Relaxed point defects in GaGeTi2FeCo3 (P3m1)

Each is one defect in a periodic cell, named by the atoms that it adds and removes. Nearby atoms may have rearranged, and its site needn't be the most stable one. Unless it was free, the lattice is the bulk crystal's, which may come from another functional.

One Fe vacancy (Co24Fe7Ga8Ge8Ti16, net moment 2.7 μB), relaxed in r2SCAN:
63
Lattice="6.0205 3.4759 7.5846 -10.0516 3.4702 0.0167 20.0721 -6.9584 15.1691" pbc="T T T"
Co -2.003 1.167 0.746
Ti -4.03 2.318 1.855
Co 2.022 1.144 3.054
Co -2.025 1.163 3.059
Ge -0.003 0.034 3.712
Ge -5.997 3.446 3.793
Fe -3.972 2.305 4.525
Ti -4.016 4.629 5.72
Ti -1.86 1.248 5.758
Ti 1.837 1.235 5.76
Co 6.04 -1.177 6.822
Co 4.002 2.292 6.809
Co -0.01 2.315 6.997
Ga 4.019 -0.018 7.525
Ga -2.03 3.486 7.548
Ga 2.022 3.475 7.549
Co 8.026 -2.311 8.327
Co 2.013 1.147 8.345
Co 6.019 1.166 8.316
Co -0.002 4.632 8.336
Ti 6.025 -1.167 9.437
Ti 4.007 2.302 9.433
Ti 8.029 2.303 9.441
Ti 10.043 -1.163 9.48
Co 8.012 -2.315 10.645
Co 10.038 1.145 10.645
Co 6.008 1.157 10.635
Co 12.055 -2.336 10.653
Ge 10.031 -3.473 11.405
Ge 4.019 0.015 11.397
Ge 8.011 0.02 11.404
Ge 12.036 -0.018 11.379
Fe 5.987 -1.204 12.099
Fe 10.016 -1.157 12.149
Fe 4.028 2.356 12.104
Fe 8.01 2.37 12.106
Ti 8.013 -2.327 13.32
Ti 12.033 -2.321 13.314
Ti 6.02 1.166 13.302
Ti 10.028 1.157 13.317
Co 16.047 -4.655 14.403
Co 14.063 -1.156 14.401
Co 8.017 2.335 14.423
Co 10.023 -1.157 14.479
Ga 10.019 -3.488 15.118
Ga 14.05 -3.486 15.098
Ga 8.009 0.002 15.126
Ga 12.055 -0.008 15.095
Ga 6.008 3.462 15.152
Co 12.042 -2.328 15.92
Co 16.055 -2.319 15.903
Co 10.039 1.138 15.934
Ti 18.061 -1.161 17.023
Ti 14.045 -1.149 17.015
Ti 20.075 -4.649 17.183
Co 16.035 -2.303 18.225
Co 20.076 -2.315 18.241
Ge 18.082 -3.491 18.875
Ge 12.006 -0.035 18.887
Fe 13.99 -1.184 19.676
Fe 18.091 -1.197 19.677
Ti 20.075 -2.485 20.918
Co 18.065 -1.165 21.997
